Relaxed crystal structures

LiCoSO3F3 (P-1), relaxed in r2SCAN+U:
{"group": "P-1", "cell": {"a": 5.272, "b": 7.625, "c": 7.575, "alpha": 106.32, "beta": 105.56, "gamma": 109.28}, "sites": [["Li", "2i", 0.6583, 0.222, 0.0547], ["Co", "2i", 0.1962, 0.3869, -0.0064], ["S", "2i", 0.1762, 0.1052, 0.2477], ["O", "2i", 0.3917, 0.0775, 0.1733], ["O", "2i", 0.0801, 0.2518, 0.1994], ["O", "2i", 0.9328, 0.9196, 0.2097], ["F", "2i", 0.3396, 0.2077, 0.4784], ["F", "2i", 0.6119, 0.4594, 0.1521], ["F", "2i", 0.2211, 0.6694, 0.1225]]}

Li2Co2(SO4)3 (I-4), relaxed in r2SCAN+U:
{"group": "I-4", "cell": {"a": 4.76, "c": 22.395}, "sites": [["Li", "2c", 0, 0.5, 0.25], ["Li", "2d", 0, 0.5, 0.75], ["Co", "4f", 0, 0.5, 0.0865], ["S", "2a", 0, 0, 0], ["S", "4e", 0, 0, 0.6709], ["O", "8g", 0.1607, 0.1997, 0.0374], ["O", "8g", 0.309, 0.6717, 0.1332], ["O", "8g", 0.6736, 0.6875, 0.2084]]}

Li2Co2(SO4)3 (C2), relaxed in r2SCAN+U:
{"group": "C2", "cell": {"a": 8.833, "b": 5.032, "c": 11.171, "beta": 89.28}, "sites": [["Li", "2a", 0, 0.4608, 0], ["Li", "2a", 0, 0.96, 0], ["Co", "4c", 0.2312, 0.7659, 0.3318], ["S", "2b", 0, 0.4449, 0.5], ["S", "4c", 0.2503, 0.2753, 0.1594], ["O", "4c", 0.1212, 0.2127, 0.0825], ["O", "4c", 0.3935, 0.2028, 0.0992], ["O", "4c", 0.2538, 0.5671, 0.1818], ["O", "4c", 0.2334, 0.1382, 0.2758], ["O", "4c", 0.042, 0.6132, 0.3966], ["O", "4c", 0.1281, 0.2715, 0.5336]]}

Li2Co2(SO4)3 (P1), relaxed in r2SCAN+U:
{"group": "P1", "cell": {"a": 5.023, "b": 5.042, "c": 11.229, "alpha": 89.9, "beta": 88.75, "gamma": 119.47}, "sites": [["Li", "1a", 0.461, 0, 0], ["Li", "1a", 0.9173, -0.0858, 0.0032], ["Co", "1a", 0.5096, 0.4669, 0.3319], ["Co", "1a", 0.8591, 0.4222, 0.6692], ["S", "1a", 0.0155, 0.4432, 0.1607], ["S", "1a", 0.4262, 0.928, 0.5019], ["S", "1a", 0.3642, 0.4695, 0.842], ["O", "1a", 0.0918, 0.7065, 0.0824], ["O", "1a", 0.7958, 0.1591, 0.103], ["O", "1a", 0.2981, 0.4261, 0.1829], ["O", "1a", 0.8924, 0.4797, 0.2765], ["O", "1a", 0.553, 0.8479, 0.3971], ["O", "1a", 0.1247, 0.6685, 0.5361], ["O", "1a", 0.6385, 0.0094, 0.6019], ["O", "1a", 0.3882, 0.1937, 0.471], ["O", "1a", 0.4961, 0.442, 0.7271], ["O", "1a", 0.0771, 0.4758, 0.8179], ["O", "1a", 0.2891, 0.2046, 0.9195], ["O", "1a", 0.5764, 0.7531, 0.9019]]}

LiCoSO3F3 (P-1), relaxed in r2SCAN+U:
{"group": "P-1", "cell": {"a": 5.384, "b": 9.046, "c": 4.936, "alpha": 74.49, "beta": 78.99, "gamma": 91.04}, "sites": [["Li", "2i", 0.6987, 0.1819, 0.37], ["Co", "2i", 0.2537, 0.0891, -0.0023], ["S", "2i", 0.1951, 0.3269, 0.39], ["O", "2i", 0.3647, 0.2312, 0.2497], ["O", "2i", 0.1837, 0.2905, 0.6957], ["O", "2i", 0.9581, 0.3474, 0.2991], ["F", "2i", 0.3403, 0.489, 0.2724], ["F", "2i", 0.8875, 0.052, 0.2082], ["F", "2i", 0.3912, 0.9017, 0.24]]}

Li2Co2(SO4)3 (I222), relaxed in r2SCAN+U:
{"group": "I222", "cell": {"a": 4.647, "b": 4.659, "c": 22.677}, "sites": [["Li", "4j", 0, 0.5, 0.249], ["Co", "4j", 0, 0.5, 0.0835], ["S", "2a", 0, 0, 0], ["S", "4i", 0, 0, 0.6696], ["O", "8k", 0.1845, 0.1862, 0.0373], ["O", "8k", 0.3048, 0.675, 0.1322], ["O", "8k", 0.6756, 0.6926, 0.2068]]}
